Relaxed structures: P-62m CaAgP(10-10) on F-43m InP(111)B

2 cells of CaAgP(10-10) on 4 of InP(111)B, with [1-21-3] along [10-1]; the film is strained by +2.9% and −0.3% in the plane and −0.8% along its normal. The learned potential PET-MAD placed the film on the substrate, for up to three pairs of terminations. DFT then relaxed up to 6 Å on each side of the interface, with the rest of the substrate held and the rest of the film rigid, and the same atoms of each slab alone.

The interface (24 Ag, 24 Ca, 28 In and 52 P atoms), relaxed in r2SCAN+rVV10:
128
Lattice="8.3241 0 0 -4.162 7.2089 0 0 0 60.48" pbc="T T F"
P -2.079 6.01 6.863
In -2.077 3.839 8.431
In -3.952 7.098 8.437
In -0.203 7.091 8.438
P 6.247 1.202 9.02
In 2.088 3.614 9.322
P 2.087 1.191 9.612
P -0.014 4.817 9.611
P 4.189 4.822 9.612
In 6.242 1.203 11.8
In 2.081 1.203 12.137
In 0.002 4.806 12.137
In 4.161 4.806 12.138
P 0 2.403 12.897
P 4.162 2.403 12.897
P -2.081 6.007 12.897
P 2.081 6.007 12.897
In 0 2.403 15.446
In 4.162 2.403 15.446
In -2.081 6.007 15.446
In 2.081 6.007 15.446
P 0 0 16.295
P 4.162 0 16.295
P -2.081 3.604 16.295
P 2.081 3.604 16.295
In 0 0 18.844
In 4.162 0 18.844
In -2.081 3.604 18.844
In 2.081 3.604 18.844
P 2.081 1.202 19.694
P 6.243 1.202 19.694
P 0 4.806 19.694
P 4.162 4.806 19.694
In 2.081 1.202 22.242
In 6.243 1.202 22.242
In 0 4.806 22.242
In 4.162 4.806 22.242
P 0 2.403 23.092
P 4.162 2.403 23.092
P -2.081 6.007 23.092
P 2.081 6.007 23.092
In 0.005 2.431 25.626
In -2.057 6 25.634
In 2.066 5.998 25.626
In 4.093 2.449 25.68
P 0.011 0.001 26.4
P 4.17 0.019 26.499
P 6.235 3.599 26.5
P 2.018 3.648 26.593
In -4.025 7.133 28.915
In -1.826 3.557 29.025
In 0.19 7.043 29.025
In 1.792 3.784 29.226
P 2.237 1.167 29.77
P 4.272 4.695 29.773
P 6.483 1.089 30.054
Ag -0.234 3.164 31.197
Ag 1.346 5.892 31.198
P 1.733 1.502 31.887
P 3.775 5.04 31.891
Ca -1.717 5.845 31.896
Ca 4.627 2.186 31.958
Ca 7.646 0.441 32.996
Ca 1.581 3.943 33.381
P -1.343 3.276 33.615
P 0.693 6.809 33.618
Ag 2.639 0.874 34.217
Ag 4.764 4.547 34.219
Ca 5.396 1.737 35.622
Ag 0.155 2.292 35.644
Ag 2.296 6.003 35.644
P -3.464 6.851 35.62
P 2.875 3.192 35.73
Ca -0.869 5.355 35.658
Ag 2.562 0.972 37.162
Ag 4.643 4.577 37.162
P -1.337 3.22 37.66
P 0.744 6.824 37.66
Ca 7.775 0.366 38.135
Ca 1.532 3.971 38.135
Ca 4.654 2.17 39.19
Ca -1.589 5.774 39.19
P 1.783 1.415 39.667
P 3.864 5.019 39.667
Ag -0.558 2.772 40.16
Ag 1.523 6.376 40.16
Ag 3.333 0.523 41.671
P 5.957 1.414 41.672
Ca 2.271 3.531 41.674
Ag 5.415 4.128 41.671
P -0.286 5.019 41.672
Ca -3.972 7.136 41.674
Ag -0.559 2.775 43.182
Ag 1.522 6.379 43.182
P 1.785 1.418 43.68
P 3.866 5.022 43.68
Ca 4.654 2.169 44.156
Ca -1.589 5.773 44.156
Ca 7.775 0.368 45.21
Ca 1.532 3.972 45.21
P -1.338 3.217 45.687
P 0.743 6.821 45.687
Ag 2.563 0.969 46.181
Ag 4.644 4.574 46.181
Ca 5.392 1.729 47.694
Ag 0.212 2.326 47.691
P 2.835 3.217 47.692
Ca -0.851 5.333 47.694
Ag 2.293 5.93 47.691
P -3.408 6.821 47.692
Ag 2.562 0.972 49.203
Ag 4.643 4.577 49.203
P -1.336 3.213 49.663
P 0.745 6.817 49.663
Ca 7.75 0.375 50.171
Ca 1.507 3.98 50.171
Ca 4.689 2.141 51.192
Ca -1.554 5.745 51.192
P 1.776 1.42 51.81
P 3.857 5.024 51.81
Ag -0.544 2.761 52.18
Ag 1.537 6.365 52.18
Ag 3.543 0.404 53.498
Ag 5.624 4.008 53.498
P 5.981 1.399 53.64
Ca 2.175 3.594 53.642
P -0.262 5.003 53.64
Ca -4.068 7.198 53.642

The strained slab of P-62m CaAgP(10-10) alone (24 Ag, 24 Ca and 24 P atoms), relaxed in r2SCAN+rVV10:
72
Lattice="8.3241 0 0 -4.162 7.2089 0 0 0 35.84" pbc="T T F"
Ag -0.257 2.606 6.817
Ag 1.823 6.209 6.816
P 1.867 1.379 7.091
P 3.948 4.982 7.092
Ca 4.553 2.231 7.312
Ca -1.69 5.835 7.312
Ca 7.916 0.289 8.604
Ca 1.674 3.894 8.605
P -1.377 3.252 8.959
P 0.704 6.856 8.959
Ag 2.607 0.953 9.539
Ag 4.688 4.558 9.539
Ca 5.385 1.75 10.985
Ag 0.187 2.351 11.041
Ca -0.857 5.355 10.986
Ag 2.269 5.956 11.041
P 2.845 3.217 11.084
P -3.399 6.822 11.084
Ag 2.553 0.984 12.525
Ag 4.634 4.588 12.525
P -1.346 3.231 13.023
P 0.735 6.836 13.023
Ca 7.767 0.378 13.498
Ca 1.524 3.982 13.498
Ca 4.645 2.181 14.553
Ca -1.598 5.786 14.553
P 1.774 1.426 15.03
P 3.855 5.03 15.03
Ag -0.567 2.783 15.524
Ag 1.514 6.387 15.524
Ag 3.325 0.535 17.034
P 5.948 1.426 17.035
Ca 2.262 3.542 17.037
Ag 5.406 4.139 17.034
P -0.295 5.03 17.035
Ca -3.981 7.147 17.037
Ag -0.568 2.786 18.546
Ag 1.513 6.39 18.546
P 1.776 1.429 19.043
P 3.857 5.033 19.043
Ca 4.645 2.18 19.519
Ca -1.598 5.785 19.519
Ca 7.766 0.379 20.574
Ca 1.523 3.984 20.574
P -1.347 3.228 21.05
P 0.734 6.833 21.05
Ag 2.555 0.981 21.544
Ag 4.636 4.585 21.544
Ca 5.383 1.74 23.058
Ag 0.203 2.337 23.054
P 2.827 3.228 23.055
Ca -0.86 5.345 23.058
Ag 2.284 5.941 23.054
P -3.417 6.832 23.055
Ag 2.553 0.984 24.566
Ag 4.634 4.588 24.566
P -1.345 3.224 25.026
P 0.736 6.829 25.026
Ca 7.742 0.387 25.534
Ca 1.499 3.991 25.534
Ca 4.68 2.152 26.555
Ca -1.563 5.757 26.555
P 1.767 1.431 27.174
P 3.848 5.036 27.174
Ag -0.553 2.772 27.543
Ag 1.528 6.377 27.543
Ag 3.534 0.415 28.861
Ag 5.615 4.019 28.861
Ca 0.085 0.001 29.006
P 5.973 1.41 29.003
Ca 2.166 3.605 29.006
P -0.27 5.015 29.003

The interface (24 Ag, 24 Ca, 28 In and 52 P atoms), relaxed in r2SCAN+rVV10:
128
Lattice="8.3241 0 0 -4.162 7.2089 0 0 0 60.48" pbc="T T F"
In 4.173 2.575 7.445
In -2.222 5.916 7.444
In 2.248 5.921 7.443
P 0.015 0.289 7.561
P -1.818 3.456 7.56
P 1.844 3.461 7.557
P 0.013 7.205 7.628
In 0.009 0.018 10.148
In -2.058 3.595 10.148
In 2.071 3.595 10.146
In 0.01 7.208 10.239
P 2.083 1.206 11.036
P 6.259 1.204 11.037
P 0.007 4.796 11.037
P 4.169 4.805 11.018
In 2.081 1.202 13.577
In 6.243 1.202 13.577
In 0 4.806 13.577
In 4.162 4.806 13.577
P 0 2.403 14.426
P 4.162 2.403 14.426
P -2.081 6.007 14.426
P 2.081 6.007 14.426
In 0 2.403 16.975
In 4.162 2.403 16.975
In -2.081 6.007 16.975
In 2.081 6.007 16.975
P 0 0 17.825
P 4.162 0 17.825
P -2.081 3.604 17.825
P 2.081 3.604 17.825
In 0 0 20.373
In 4.162 0 20.373
In -2.081 3.604 20.373
In 2.081 3.604 20.373
P 2.081 1.202 21.223
P 6.243 1.202 21.223
P 0 4.806 21.223
P 4.162 4.806 21.223
In 2.081 1.202 23.772
In 6.243 1.202 23.772
In 0 4.806 23.772
In 4.162 4.806 23.772
P -0.023 2.389 24.569
P 4.187 2.404 24.602
P 2.096 6.025 24.603
P -2.089 6.002 24.697
In -0.145 2.322 27.089
In 4.248 2.297 27.152
In 2.027 6.119 27.153
In -2.091 6.008 27.293
P 2.068 3.586 27.498
P -0.007 7.201 28.161
P 8.292 0.016 28.264
P 6.246 3.574 28.264
In 1.593 3.3 29.851
Ca 5.613 0.82 30.427
Ag 0.617 0.527 30.624
Ag -1.298 3.852 30.623
P 3 1.785 31.293
P 0.986 5.277 31.292
Ca 3.944 4.656 31.515
Ca -1.307 6.432 32.635
Ca 0.718 2.792 32.847
P 6.173 3.563 33.042
P 4.112 7.131 33.046
Ag 3.897 2.252 33.63
Ag 1.839 5.814 33.629
Ca 6.626 1.399 35.035
Ag 1.492 0.785 35.147
Ag -0.63 4.464 35.144
Ca 4.584 5.025 35.104
P -0.058 7.149 35.12
P 2.048 3.56 35.197
Ag 3.824 2.184 36.618
Ag 1.743 5.789 36.618
P 6.171 3.536 37.115
P 4.09 7.14 37.115
Ca 0.712 2.792 37.591
Ca -1.369 6.396 37.591
Ca 5.913 0.99 38.646
Ca 3.832 4.595 38.646
P 3.051 1.731 39.123
P 0.97 5.335 39.123
Ag 0.705 0.382 39.616
Ag -1.376 3.986 39.616
P 7.219 1.741 41.128
Ag 4.598 2.628 41.126
Ca 1.462 3.211 41.13
P 5.138 5.345 41.128
Ag 2.517 6.232 41.126
Ca -0.619 6.816 41.13
Ag 0.702 0.382 42.638
Ag -1.379 3.987 42.638
P 3.049 1.734 43.136
P 0.968 5.338 43.136
Ca 5.914 0.99 43.611
Ca 3.833 4.594 43.611
Ca 0.71 2.792 44.666
Ca -1.37 6.397 44.666
P 6.172 3.533 45.143
P 4.091 7.138 45.143
Ag 3.827 2.184 45.636
Ag 1.746 5.788 45.636
Ag 1.476 0.826 47.146
Ca 6.664 1.409 47.15
P 2.016 3.543 47.148
Ag -0.605 4.43 47.146
Ca 4.583 5.014 47.15
P -0.065 7.147 47.148
Ag 3.824 2.184 48.658
Ag 1.743 5.789 48.658
P 6.177 3.533 49.119
P 4.096 7.138 49.119
Ca 0.692 2.775 49.627
Ca -1.389 6.379 49.627
Ca 5.956 1.006 50.648
Ca 3.875 4.61 50.648
P 3.043 1.727 51.266
P 0.962 5.332 51.266
Ag 0.722 0.388 51.636
Ag -1.359 3.993 51.636
Ag 4.806 2.749 52.954
Ag 2.725 6.354 52.954
P 7.245 1.754 53.095
Ca 1.36 3.159 53.098
P 5.164 5.359 53.095
Ca -0.721 6.764 53.098

The interface (24 Ag, 24 Ca, 28 In and 52 P atoms), relaxed in r2SCAN+rVV10:
128
Lattice="8.3241 0 0 -4.162 7.2089 0 0 0 60.48" pbc="T T F"
P -2.079 6.01 6.741
In -2.077 3.839 8.31
In -3.952 7.098 8.316
In -0.203 7.091 8.317
P 6.247 1.202 8.899
In 2.088 3.614 9.201
P 2.087 1.191 9.49
P -0.014 4.817 9.49
P 4.189 4.822 9.491
In 6.242 1.203 11.679
In 2.081 1.203 12.016
In 0.002 4.806 12.015
In 4.161 4.806 12.017
P 0 2.403 12.776
P 4.162 2.403 12.776
P -2.081 6.007 12.776
P 2.081 6.007 12.776
In 0 2.403 15.325
In 4.162 2.403 15.325
In -2.081 6.007 15.325
In 2.081 6.007 15.325
P 0 0 16.174
P 4.162 0 16.174
P -2.081 3.604 16.174
P 2.081 3.604 16.174
In 0 0 18.723
In 4.162 0 18.723
In -2.081 3.604 18.723
In 2.081 3.604 18.723
P 2.081 1.202 19.572
P 6.243 1.202 19.572
P 0 4.806 19.572
P 4.162 4.806 19.572
In 2.081 1.202 22.121
In 6.243 1.202 22.121
In 0 4.806 22.121
In 4.162 4.806 22.121
P 0 2.403 22.971
P 4.162 2.403 22.971
P -2.081 6.007 22.971
P 2.081 6.007 22.971
In -0.027 2.43 25.508
In -2.085 5.981 25.505
In 2.064 6.003 25.494
In 4.133 2.409 25.568
P 8.315 0.005 26.315
P 2.037 3.629 26.388
P 6.233 3.606 26.426
P -0.01 7.178 26.353
In 0 0.019 28.841
In -0.022 6.841 28.891
In -1.757 3.792 28.984
In 1.847 3.784 28.954
P 6.166 1.219 29.625
P 4.211 4.779 29.623
P 2.132 1.216 29.673
Ag 1.215 5.469 31.399
Ca 0.134 2.407 31.511
Ca -2.044 6.12 31.51
P 5.887 1.019 31.803
Ag 3.342 1.923 31.806
P 3.782 4.604 31.774
Ag 5.593 3.252 33.082
Ag 3.46 6.811 33.087
P -0.425 4.585 33.452
P 1.643 0.965 33.624
Ca 4.494 0.175 34.09
Ca 2.392 3.823 34.087
Ca -0.692 2.022 35.076
Ca -2.77 5.622 35.081
P 4.776 2.769 35.58
P 2.685 6.367 35.579
Ag 2.41 1.408 36.092
Ag 0.318 5.003 36.07
Ag 0.067 0.055 37.575
Ca 5.255 0.639 37.579
P 0.607 2.773 37.577
Ag -2.014 3.66 37.575
Ca 3.174 4.243 37.579
P -1.474 6.377 37.577
Ag 2.415 1.414 39.087
Ag 0.334 5.018 39.087
P 4.762 2.765 39.584
P 2.681 6.37 39.584
Ca -0.697 2.022 40.06
Ca -2.778 5.626 40.06
Ca 4.504 0.22 41.115
Ca 2.423 3.824 41.115
P 1.642 0.96 41.592
P -0.439 4.565 41.592
Ag 5.539 3.216 42.085
Ag 3.458 6.82 42.085
P 5.81 0.97 43.597
Ag 3.189 1.857 43.595
Ca 0.053 2.441 43.599
P 3.729 4.575 43.597
Ag 1.108 5.462 43.595
Ca -2.028 6.045 43.599
Ag 5.536 3.216 45.107
Ag 3.455 6.821 45.107
P 1.64 0.963 45.605
P -0.441 4.568 45.605
Ca 4.505 0.219 46.08
Ca 2.424 3.824 46.08
Ca -0.698 2.022 47.135
Ca -2.779 5.626 47.135
P 4.763 2.763 47.612
P 2.682 6.367 47.612
Ag 2.418 1.413 48.105
Ag 0.337 5.018 48.105
P 0.633 2.788 49.532
P -1.447 6.393 49.532
Ag 0.063 0.057 49.595
Ca 5.248 0.642 49.64
Ag -2.018 3.661 49.595
Ca 3.167 4.247 49.64
Ag 2.443 1.427 51.083
Ag 0.362 5.032 51.083
P 4.729 2.743 51.652
P 2.649 6.348 51.652
Ca -0.54 2.107 52.017
Ca -2.621 5.712 52.017
Ca 4.421 0.164 53.296
Ca 2.34 3.769 53.296
P 1.749 1.025 53.556
P -0.332 4.629 53.556
Ag 5.869 3.407 53.799
Ag 3.788 7.011 53.799

The strained slab of P-62m CaAgP(10-10) alone (24 Ag, 24 Ca and 24 P atoms), relaxed in r2SCAN+rVV10:
72
Lattice="8.3241 0 0 -4.162 7.2089 0 0 0 35.84" pbc="T T F"
P 5.86 0.99 6.845
Ca -0.037 2.394 6.818
P 3.781 4.595 6.847
Ca -2.115 6 6.818
Ag 3.423 1.991 6.986
Ag 1.344 5.594 6.986
Ag 5.569 3.226 8.295
Ag 3.488 6.831 8.295
P 1.622 0.95 8.666
P -0.458 4.554 8.666
Ca 4.539 0.229 9.261
Ca 2.458 3.834 9.261
Ca -0.718 2 10.291
Ca -2.799 5.605 10.29
P 4.76 2.754 10.817
P 2.678 6.358 10.818
Ag 2.419 1.409 11.28
Ag 0.337 5.013 11.281
Ag 0.06 0.048 12.78
Ca 5.248 0.631 12.784
P 0.601 2.765 12.782
Ag -2.021 3.652 12.78
Ca 3.167 4.235 12.784
P -1.481 6.369 12.782
Ag 2.408 1.406 14.292
Ag 0.327 5.011 14.292
P 4.755 2.758 14.79
P 2.674 6.362 14.79
Ca -0.704 2.014 15.265
Ca -2.785 5.618 15.265
Ca 4.497 0.212 16.32
Ca 2.416 3.816 16.32
P 1.635 0.953 16.797
P -0.446 4.557 16.797
Ag 5.532 3.208 17.29
Ag 3.451 6.812 17.29
P 5.803 0.963 18.802
Ag 3.182 1.85 18.8
Ca 0.046 2.433 18.804
P 3.722 4.567 18.802
Ag 1.101 5.454 18.8
Ca -2.035 6.038 18.804
Ag 5.529 3.208 20.312
Ag 3.448 6.813 20.312
P 1.633 0.955 20.81
P -0.448 4.56 20.81
Ca 4.498 0.211 21.285
Ca 2.417 3.816 21.285
Ca -0.705 2.014 22.34
Ca -2.786 5.619 22.34
P 4.756 2.755 22.817
P 2.675 6.359 22.817
Ag 2.411 1.406 23.311
Ag 0.33 5.01 23.311
P 0.627 2.78 24.738
P -1.454 6.385 24.738
Ag 0.056 0.049 24.8
Ca 5.241 0.634 24.845
Ag -2.025 3.654 24.8
Ca 3.16 4.239 24.845
Ag 2.437 1.419 26.288
Ag 0.356 5.024 26.288
P 4.723 2.735 26.858
P 2.642 6.34 26.858
Ca -0.547 2.099 27.223
Ca -2.628 5.704 27.223
Ca 4.414 0.157 28.501
Ca 2.333 3.761 28.501
P 1.742 1.017 28.761
P -0.339 4.621 28.761
Ag 5.862 3.399 29.004
Ag 3.781 7.003 29.004
